Relaxed surfaces of CaVO3 (R-3c)

Miller indices refer to the conventional cell with roughly a = 5.3 Å, c = 12.8 Å. A slab's termination, or an adsorbate's site, needn't be the most stable one. Unless it was free, the lattice is the bulk crystal's, which may come from another functional.

A (12-32) slab (14 Ca, 42 O and 14 V atoms), relaxed in PBEsol with the first 26 atoms held:
70
Lattice="7.484 0 0 -3.6731 8.3465 0 0 0 26.763" pbc="T T F"
O 1.894 4.942 11.432
O -0.215 0.679 11.613
V 0.023 5.033 11.704
V 3.765 5.033 11.704
O 3.934 1.04 11.794
O -1.848 5.124 11.976
O 0.238 6.795 12.362
Ca 1.871 2.532 12.543
Ca 5.613 2.532 12.543
O 3.573 6.616 12.724
O -1.825 8.286 13.11
O 3.55 4.024 13.291
V 3.719 0.031 13.381
V 7.461 0.031 13.381
O 0.215 4.385 13.472
O 5.59 0.122 13.653
O 0.192 1.793 14.039
Ca -1.848 5.877 14.22
Ca 1.894 5.877 14.22
O 3.527 1.614 14.401
O 5.613 3.285 14.787
O -0.169 7.369 14.968
V 0 3.376 15.059
V 3.742 3.376 15.059
O 3.98 7.73 15.15
O 1.871 3.467 15.331
O -0.727 7.26 7.124
Ca 2.02 1.037 7.726
O 4.536 5.476 7.657
O 1.894 6.322 8.211
O 3.528 2.495 8.358
O 0.302 2.671 8.412
V 0.169 6.815 8.45
V 3.675 6.622 8.485
Ca 5.653 3.787 8.812
O -3.287 8.291 8.756
Ca 1.919 4.006 9.286
O 0.085 8.213 9.464
O -0.403 5.581 9.613
O 5.676 1.632 9.798
V 0.005 1.731 9.985
V 3.845 1.755 10.032
O 3.812 6.164 10.163
O 1.902 1.66 10.267
O 3.992 3.491 10.686
Ca -1.836 7.58 10.949
O -0.111 3.271 11.001
Ca 1.935 7.608 11.072
Ca 1.83 0.801 15.691
Ca 5.601 0.829 15.814
O 3.876 5.138 15.762
O -0.227 4.918 16.077
O 1.863 6.749 16.496
O -0.047 2.245 16.6
V -0.08 6.653 16.731
V 3.76 6.678 16.778
O -1.911 6.777 16.965
O 4.168 2.828 17.15
O 3.68 0.196 17.299
Ca 1.846 4.403 17.477
O 7.052 0.118 18.007
Ca -1.888 4.622 17.951
V 3.596 1.594 18.313
V 0.09 1.787 18.278
O 3.463 5.738 18.351
O 0.237 5.914 18.405
O 1.871 2.086 18.552
Ca 1.745 7.372 19.037
O -0.771 2.932 19.106
O 4.492 1.149 19.639

A (11-26) slab (14 Ca, 42 O and 14 V atoms), relaxed in PBEsol with the first 26 atoms held:
70
Lattice="7.484 0 0 3.719 8.3879 0 0 0 26.7051" pbc="T T F"
O 5.705 1.449 11.593
O 3.619 6.096 11.593
V 3.834 1.721 11.683
V 7.576 1.721 11.683
O 1.963 1.993 11.773
O 7.768 5.734 11.773
O 7.361 8.343 12.338
Ca 1.963 4.24 12.518
Ca 5.705 4.24 12.518
O 0.307 0.138 12.698
O 7.384 2.747 13.262
O 5.705 6.488 13.262
O 4.049 2.385 13.443
V 3.834 6.76 13.353
V 7.576 6.76 13.353
O 9.447 7.032 13.443
O 3.642 4.994 14.007
Ca 1.986 0.891 14.187
Ca 5.728 0.891 14.187
O 7.791 5.177 14.367
O 1.986 3.139 14.932
O 7.384 7.786 14.932
V 3.857 3.411 15.022
V 7.599 3.411 15.022
O 5.728 3.683 15.112
O 4.049 7.424 15.112
O 6.758 7.791 7.213
O 0.886 1.206 7.565
Ca 5.747 5.696 7.725
O 5.68 0.556 8.065
O 7.359 4.276 8.333
V 7.423 0.142 8.415
O 4.092 4.066 8.395
V 7.749 8.282 8.447
O 3.981 6.828 8.578
Ca 1.959 2.898 8.726
Ca 5.645 2.672 9.288
O 7.885 6.898 9.45
O 3.465 1.148 9.604
O 9.491 4.84 9.952
V 3.828 5.001 9.976
V 7.631 4.992 10.001
O 7.634 0.611 10.09
O 5.717 5.411 10.077
O 7.389 3.297 10.704
O 4.074 3.488 10.985
Ca 5.605 7.535 11.016
Ca 9.397 7.525 11.131
Ca 5.754 5.995 15.574
O 7.358 1.644 15.72
Ca 9.547 5.985 15.689
O 4.044 1.835 16.001
O 3.798 4.52 16.615
O 9.435 8.109 16.628
V 0.121 0.13 16.729
V 3.802 0.14 16.704
O 1.942 0.292 16.753
O 7.967 3.983 17.101
O 7.267 6.622 17.255
Ca 5.787 2.46 17.417
Ca 1.99 2.234 17.979
O 3.686 6.691 18.127
O 7.341 1.065 18.31
V 4.01 4.99 18.29
V 7.403 5.238 18.258
O 4.073 0.856 18.372
O 5.752 4.576 18.64
Ca 9.405 7.824 18.98
O 3.063 3.925 19.14
O 8.394 5.728 19.492

A (10-10) slab (14 Ca, 42 O and 14 V atoms), relaxed in PBEsol with the first 26 atoms held:
70
Lattice="5.3082 0 0 0 12.8829 0 0 0 25.25" pbc="T T F"
V 2.654 2.147 11.093
Ca 2.654 5.368 11.093
O 5.022 5.368 11.093
V 2.654 8.589 11.093
O 0.287 11.809 11.093
Ca 2.654 11.809 11.093
O 1.184 3.221 11.611
O 4.124 9.662 11.611
O 3.838 3.221 12.107
O 1.47 9.662 12.107
Ca 0 1.074 12.625
O 2.367 1.074 12.625
V 0 4.294 12.625
Ca 0 7.515 12.625
O 2.941 7.515 12.625
V 0 10.736 12.625
O 1.47 5.368 13.143
O 3.838 11.809 13.143
O 4.124 5.368 13.639
O 1.184 11.809 13.639
V 2.654 0 14.157
O 0.287 3.221 14.157
Ca 2.654 3.221 14.157
V 2.654 6.441 14.157
Ca 2.654 9.662 14.157
O 5.022 9.662 14.157
O 2.42 3.257 6.942
O 2.888 9.698 6.942
Ca 2.703 1.245 8.045
Ca 2.606 7.687 8.045
O 4.95 1.346 8.195
V 2.682 4.368 8.163
O 0.358 7.787 8.195
V 2.626 10.809 8.163
O 3.992 5.538 8.293
O 1.317 11.98 8.293
O 1.32 5.271 8.84
O 3.988 11.712 8.84
V 0.026 0.118 9.435
V 5.282 6.56 9.435
O 2.975 3.305 9.552
O 2.334 9.747 9.552
Ca 0.004 3.191 9.664
Ca 5.305 9.632 9.664
O 1.469 1.133 10.038
O 3.84 7.574 10.038
O 4.083 1.011 10.564
O 1.225 7.452 10.564
O 4.083 1.136 14.686
O 1.225 7.578 14.686
O 1.469 1.015 15.212
O 3.84 7.456 15.212
Ca 5.305 5.398 15.586
Ca 0.004 11.839 15.586
O 2.334 5.283 15.698
O 2.975 11.725 15.698
V 0.026 2.029 15.815
V 5.282 8.47 15.815
O 3.988 3.318 16.41
O 1.32 9.759 16.41
O 1.317 3.05 16.957
O 3.992 9.492 16.957
O 4.95 0.802 17.055
V 2.626 4.221 17.087
O 0.358 7.243 17.055
V 2.682 10.662 17.087
Ca 2.703 0.902 17.205
Ca 2.606 7.343 17.205
O 2.888 5.332 18.308
O 2.42 11.773 18.308

A (01-15) slab (10 Ca, 30 O and 10 V atoms), relaxed in PBEsol with the first 17 atoms held:
50
Lattice="5.3082 0 0 2.6541 8.7831 0 0 0 26.1367" pbc="T T F"
O 3.838 7.275 11.003
V 2.654 8.685 11.443
O 4.124 1.312 11.884
Ca 2.654 5.487 12.005
O 5.595 5.487 12.005
O 1.47 0.879 12.127
V 2.654 2.289 12.567
O 3.838 3.698 13.008
Ca 5.308 7.873 13.129
O 7.676 7.873 13.129
O 1.184 3.265 13.25
V 5.308 4.675 13.691
O 4.124 6.085 14.131
O 2.941 1.477 14.253
Ca 5.308 1.477 14.253
O 6.779 5.652 14.374
V 2.654 7.062 14.815
O 5.228 0.277 7.149
O 2.955 4.959 7.586
Ca 5.209 4.895 7.788
V 5.26 1.574 8.194
O 1.112 2.924 8.222
O 3.738 2.376 8.53
O 5.015 7.005 8.6
Ca 2.729 7.142 8.623
V 2.619 3.97 9.041
O 6.756 5.282 9.636
O 0.3 0.757 9.718
O 4.134 4.788 9.889
Ca 2.65 0.793 9.976
V 5.318 6.327 10.296
O 6.503 7.716 10.721
O 2.344 3.034 10.774
Ca 5.322 3.191 11.049
O 3.853 8.465 15.248
Ca 2.593 3.7 15.257
O 4.989 3.865 15.405
O 6.551 8.054 15.573
V 2.64 0.621 16.141
Ca 5.319 6.245 16.356
O 1.369 2.017 16.48
O 2.995 6.236 16.531
O 4.092 1.694 16.796
V 5.267 3.097 16.985
O 6.597 4.454 17.478
Ca 2.69 8.439 17.531
O 4.981 8.421 17.555
O 4.092 4.232 17.973
V 2.706 5.317 18.029
O 2.489 6.608 19.058

A (02-21) slab (10 Ca, 30 O and 10 V atoms), relaxed in PBEsol with the first 20 atoms held:
50
Lattice="5.3082 0 0 -2.6541 8.7242 0 0 0 26.0896" pbc="T T F"
O -0.287 2.363 10.904
Ca 2.654 2.363 10.904
O -1.184 6.682 11.149
V 2.654 5.534 11.47
O 1.184 4.386 11.791
O 0.287 8.704 12.036
Ca 2.654 8.704 12.036
O 3.838 4.299 12.28
V 0 3.151 12.601
O 1.47 2.003 12.923
Ca 0 6.322 13.167
O 2.367 6.322 13.167
O 4.124 1.916 13.411
V 2.654 0.768 13.733
O -1.47 8.344 14.054
O 0.287 3.939 14.298
Ca 2.654 3.939 14.298
O 1.184 8.257 14.543
V 2.654 7.109 14.864
O -1.184 5.961 15.185
O 2.488 5.235 7.202
O 0.291 0.528 7.617
Ca 2.521 0.59 7.803
O 3.832 2.611 8.208
V 2.62 3.907 8.208
O -0.29 7.143 8.646
Ca 2.71 7.147 8.594
O 1.164 3.012 8.654
V -0.057 1.537 9.091
O 3.946 0.349 9.605
O 2.976 4.649 9.77
Ca 0 4.875 9.899
O 1.341 0.531 9.976
V 0.03 7.913 10.336
O 1.473 6.708 10.611
Ca -0.039 1.687 15.373
O 2.354 1.568 15.451
O 1.498 5.901 15.721
V 0.02 4.76 16.177
O 3.856 3.568 16.485
Ca 0.022 7.83 16.496
O -2.323 7.957 16.566
O 1.259 3.533 16.911
V 2.598 2.302 17.047
O 4.085 1.122 17.508
Ca 2.742 5.681 17.647
O -0.297 5.781 17.595
V 0.096 0.117 18.089
O 1.598 1.036 18.079
O 2.437 7.542 19.089

A (10-14) slab (8 Ca, 24 O and 8 V atoms), relaxed in PBEsol with the first 16 atoms held:
40
Lattice="5.3082 0 0 0 7.484 0 0 0 25.2862" pbc="T T F"
Ca 2.654 1.779 11.324
O 5.022 1.779 11.324
V 0 3.65 11.324
O 0.287 5.521 11.324
Ca 2.654 5.521 11.324
V 0 7.392 11.324
O 1.47 0.1 12.501
O 3.838 3.842 12.501
O 1.184 3.435 12.786
O 4.124 7.177 12.786
Ca 0 1.756 13.962
O 2.941 1.756 13.962
V 2.654 3.627 13.962
Ca 0 5.498 13.962
O 2.367 5.498 13.962
V 2.654 7.369 13.962
O 1.048 3.598 7.702
O 4.261 7.34 7.702
O 2.832 1.817 8.628
O 2.476 5.559 8.628
Ca 5.227 1.836 8.727
V 2.435 3.635 8.728
Ca 0.081 5.578 8.727
V 2.873 7.377 8.728
O 1.123 0.08 9.711
O 4.185 3.822 9.711
O 1.551 3.507 10.246
O 3.757 7.249 10.246
O 1.103 0.028 15.04
O 4.205 3.77 15.04
O 1.531 3.455 15.575
O 3.777 7.197 15.575
Ca 2.735 1.699 16.56
V 5.089 3.643 16.558
Ca 2.573 5.442 16.56
V 0.219 7.385 16.558
O 5.13 1.719 16.659
O 0.178 5.461 16.659
O 3.702 3.68 17.584
O 1.607 7.422 17.584

A (11-20) slab (8 Ca, 24 O and 8 V atoms), relaxed in PBEsol with the first 16 atoms held:
40
Lattice="5.2757 0 0 -0.0652 7.4837 0 0 0 25.3498" pbc="T T F"
O 2.622 1.871 11.061
V 2.638 0 11.348
Ca -0.016 1.871 11.348
V 2.605 3.742 11.348
Ca -0.049 5.613 11.348
O 2.589 5.613 11.634
O 1.175 0.202 12.532
O 4.068 3.54 12.532
O 3.813 0.202 12.818
O 1.431 3.54 12.818
O -0.049 5.613 13.715
V 0 0 14.002
Ca 2.622 1.871 14.002
V -0.033 3.742 14.002
Ca 2.589 5.613 14.002
O -0.016 1.871 14.289
O 3.669 0.061 7.715
O 1.574 3.681 7.715
O -0.049 5.613 8.444
Ca 2.589 5.613 8.597
Ca 2.622 1.871 8.737
V 0.18 3.772 8.747
V 4.998 7.453 8.747
O -0.016 1.871 8.807
O 3.719 3.899 9.738
O 1.459 7.326 9.738
O 1.055 3.894 10.272
O 4.123 7.332 10.272
O 3.693 3.894 15.078
O 1.485 7.332 15.078
O 1.081 3.899 15.611
O 4.097 7.326 15.611
O 2.622 1.871 16.543
Ca -0.016 1.871 16.613
V 2.818 3.772 16.603
V 2.36 7.453 16.603
Ca -0.049 5.613 16.753
O 2.589 5.613 16.906
O 1.031 0.061 17.635
O 4.212 3.681 17.635

A (01-12) slab (6 Ca, 18 O and 6 V atoms), relaxed in PBEsol with the first 10 atoms held:
30
Lattice="5.2757 0 0 0 5.3082 0 0 0 24.5767" pbc="T T F"
Ca 2.719 0 11.252
O 0.081 0.287 11.252
O 2.719 2.367 11.252
Ca 0.081 2.654 11.252
O 1.273 3.838 12.921
O 3.91 4.124 12.921
V 0.098 0 13.123
V 2.736 2.654 13.123
O 1.561 1.184 13.325
O 4.199 1.47 13.325
O 2.792 2.921 7.491
O 0.154 5.041 7.491
Ca 5.168 2.776 7.735
Ca 2.53 5.186 7.735
O 3.835 1.147 9.188
O 1.197 1.507 9.188
V 0.032 0.022 9.36
V 2.67 2.632 9.36
O 4.182 3.82 9.571
O 1.544 4.142 9.571
O 2.721 2.922 14.993
O 0.083 5.04 14.993
Ca 2.785 0.043 15.123
Ca 0.147 2.611 15.123
O 1.441 1.31 16.706
O 4.079 1.344 16.706
V 2.752 2.705 16.756
V 0.114 5.257 16.756
O 1.411 3.968 17.003
O 4.049 3.995 17.003
